Relaxed point defects in Cu2SiTe3 (Cc)

Each is one defect in a periodic cell, named by the atoms that it adds and removes. Nearby atoms may have rearranged, and its site needn't be the most stable one. Unless it was free, the lattice is the bulk crystal's, which may come from another functional.

One interstitial B atom (BCu16Si8Te24, charge -3), loosely relaxed in r2SCAN+rVV10:
49
Lattice="-5.9425 -6.2662 6.8137 5.9425 -6.2662 -6.8137 8.4403 -6.2662 6.8201" pbc="T T T"
Cu 8.483 -9.225 -3.452
Cu 4.982 -7.223 -3.534
Te 3.615 -5.217 -2.733
Te 3.847 -9.262 -2.515
Te 7.287 -7.222 -2.48
Cu 3.201 -5.205 -0.26
Cu 10.917 -9.746 -0.124
Cu 7.216 -11.371 -0.025
Cu 3.763 -9.324 0.04
Cu 0.085 -3.174 -0.022
Si -0.001 -7.369 0.096
Cu 0.05 -11.608 0.294
Te 5.654 -5.294 0.449
Te 9.609 -11.69 0.81
Te 2.391 -7.317 0.811
Te 2.464 -3.06 0.827
Te 2.55 -11.397 0.929
Te 6.194 -9.198 0.881
Si 7.541 -6.996 1.349
Si 5.951 -5.143 2.996
Cu 6.01 -13.51 3.384
Si 9.649 -11.469 3.382
Cu -0.991 -9.409 3.403
Cu 6.081 -9.308 3.405
Cu 2.471 -7.244 3.367
Si -0.996 -5.139 3.54
Si 2.587 -11.495 3.554
Cu 9.866 -15.625 3.668
Te 4.949 -15.685 4.186
Te 1.393 -9.36 4.241
Te -2.198 -7.363 4.24
Te 4.883 -7.207 4.219
Te 1.414 -5.099 4.22
Te 8.436 -13.627 4.288
Te 8.5 -9.392 4.257
Te 4.978 -11.388 4.361
Cu 1.088 -9.468 6.752
Cu 4.798 -11.475 6.92
Si 4.738 -7.832 6.907
Si -2.214 -7.293 6.863
Te 3.948 -13.834 7.463
Te 7.201 -7.437 7.592
Te 0.172 -7.259 7.625
Te 7.289 -15.74 7.687
Te 7.251 -11.429 7.73
Te 3.069 -10.15 8.21
B 1.917 -11.802 9.556
Cu 3.661 -13.613 10.011
Te 3.086 -11.581 11.458

One interstitial B atom (BCu16Si8Te24, charge -2, atomic moments summing to 0.5 μB), loosely relaxed in r2SCAN+rVV10:
49
Lattice="-5.9425 -6.2662 6.8137 5.9425 -6.2662 -6.8137 8.4403 -6.2662 6.8201" pbc="T T T"
Cu 4.976 -7.227 -3.611
Cu 8.425 -9.287 -3.433
Te 3.608 -5.268 -2.71
Te 3.867 -9.255 -2.542
Te 7.243 -7.273 -2.464
Cu 3.381 -5.239 -0.209
Cu 10.892 -9.59 -0.052
Cu 7.143 -11.364 -0.009
Cu 3.782 -9.348 0.013
Cu 0.092 -3.18 -0.005
Cu 0.125 -11.494 0.062
Si 0.051 -7.379 0.083
Te 5.79 -5.201 0.624
Te 9.555 -11.522 0.841
Te 2.442 -7.336 0.815
Te 2.473 -3.124 0.842
Te 2.555 -11.417 0.9
Te 6.176 -9.196 0.933
Si 7.531 -7 1.443
Si 5.853 -5.328 3.222
Cu 9.959 -15.468 3.384
Cu 5.998 -13.66 3.366
Cu -1.077 -9.445 3.394
Cu 6.007 -9.436 3.442
Cu 2.228 -7.338 3.361
Si 2.537 -11.567 3.52
Si 9.636 -11.476 3.457
Si -1.058 -5.184 3.545
Te 4.88 -15.77 4.249
Te 1.341 -5.145 4.243
Te 8.423 -13.645 4.262
Te 4.937 -11.543 4.287
Te 1.28 -9.486 4.266
Te 8.434 -9.425 4.291
Te -2.27 -7.415 4.274
Te 4.625 -7.442 4.258
Cu 4.907 -11.45 6.829
Cu 1.257 -9.433 6.82
Si 4.861 -7.397 6.839
Si -2.224 -7.341 6.884
Te 7.31 -7.327 7.498
Te 3.945 -13.674 7.557
Te 0.171 -7.28 7.634
Te 7.309 -15.729 7.678
Te 7.304 -11.459 7.732
Te 3.661 -9.445 7.718
B 1.712 -12.272 9.932
Cu 3.605 -13.633 10.13
Te 3.18 -11.355 11.237

One interstitial B atom (BCu16Si8Te24, atomic moments summing to 0.6 μB), loosely relaxed in r2SCAN+rVV10:
49
Lattice="-5.9425 -6.2662 6.8137 5.9425 -6.2662 -6.8137 8.4403 -6.2662 6.8201" pbc="T T T"
Cu 8.294 -9.21 -3.454
Cu 4.807 -7.341 -3.405
Te 3.583 -9.387 -2.552
Te 3.715 -5.196 -2.606
Te 7.128 -7.249 -2.391
Cu 0.09 -11.522 -0.078
Cu 7.245 -11.473 -0.062
Cu 3.636 -5.197 -0.066
Cu 3.678 -9.371 -0.021
Si 0.124 -7.314 0.045
Cu 0.107 -3.01 0.057
Te 2.486 -11.445 0.84
Te 9.65 -11.439 0.811
Te 6.076 -9.411 0.849
Te 2.514 -7.289 0.811
Te 2.505 -3.12 0.831
Te 6.036 -5.201 0.937
Si 7.401 -7.354 1.375
B 8.092 -7.279 3.234
Cu -1.011 -9.458 3.296
Cu 2.295 -7.274 3.347
Cu 6.057 -13.56 3.358
Si 9.752 -11.333 3.445
Cu 5.791 -9.419 3.366
Si 2.418 -11.572 3.477
Si -1.06 -5.118 3.467
Si 5.909 -5.07 3.528
Te 4.824 -11.535 4.238
Te 1.313 -9.429 4.244
Te 1.324 -5.104 4.203
Te 4.746 -15.529 4.257
Te 8.449 -13.54 4.263
Te -2.096 -7.361 4.303
Te 4.695 -7.281 4.273
Te 8.186 -9.191 4.366
Cu 4.973 -15.697 6.753
Cu 4.926 -11.38 6.77
Cu 1.308 -9.439 6.777
Si -2.196 -7.326 6.946
Si 4.937 -7.313 6.871
Te 3.902 -13.551 7.529
Te 7.369 -15.685 7.582
Te 7.335 -11.4 7.649
Te 3.701 -9.366 7.639
Te 0.216 -7.316 7.637
Te 7.311 -7.247 7.692
Cu 4.15 -13.81 10.036
Cu 3.721 -9.374 10.164
Te 2.477 -11.516 11.011

One interstitial B atom (BCu16Si8Te24, charge +2, atomic moments summing to 0.7 μB), loosely relaxed in r2SCAN+rVV10:
49
Lattice="-5.9425 -6.2662 6.8137 5.9425 -6.2662 -6.8137 8.4403 -6.2662 6.8201" pbc="T T T"
Cu 4.818 -7.286 -3.584
Cu 8.437 -9.393 -3.394
Te 3.695 -5.212 -2.659
Te 7.193 -7.35 -2.584
Te 3.755 -9.332 -2.505
Cu 3.407 -5.251 -0.147
Cu 7.138 -11.58 -0.022
Cu 10.952 -9.551 -0.025
Cu 3.709 -9.41 0.015
Cu 0.069 -3.304 0.017
Si 7.238 -7.452 0.054
Si 0.086 -7.307 0.152
Cu 0.136 -11.452 0.277
Te 5.851 -5.308 0.756
Te 2.547 -11.47 0.906
Te 9.553 -11.447 0.878
Te 6.053 -9.482 0.923
Te 2.486 -7.363 0.869
Te 2.442 -3.177 0.897
Cu 5.972 -13.532 3.419
Cu 2.373 -7.349 3.41
Si 5.982 -5.136 3.375
Si 9.72 -11.457 3.506
Si 2.518 -11.449 3.548
Cu 6.098 -9.392 3.455
Cu -1.04 -9.332 3.474
Si -1.069 -5.192 3.534
Cu 9.788 -15.466 3.701
Te 4.838 -7.31 4.187
Te 4.862 -15.635 4.294
Te 8.477 -9.427 4.311
Te -2.341 -7.324 4.331
Te 1.331 -5.213 4.257
Te 8.379 -13.519 4.366
Te 4.89 -11.434 4.376
Te 1.32 -9.411 4.425
Si 5.075 -7.097 6.744
Cu 4.253 -11.385 6.893
Cu 1.581 -9.701 7.017
Si -2.212 -7.416 6.954
Te 7.466 -7.343 7.494
Te 3.743 -13.749 7.602
Te 7.347 -15.668 7.729
Te 0.2 -7.464 7.69
Te 7.166 -11.517 7.754
Te 3.952 -9.065 7.908
B 2.601 -11.156 8.117
Cu 3.733 -13.712 10.167
Te 2.594 -11.419 10.449
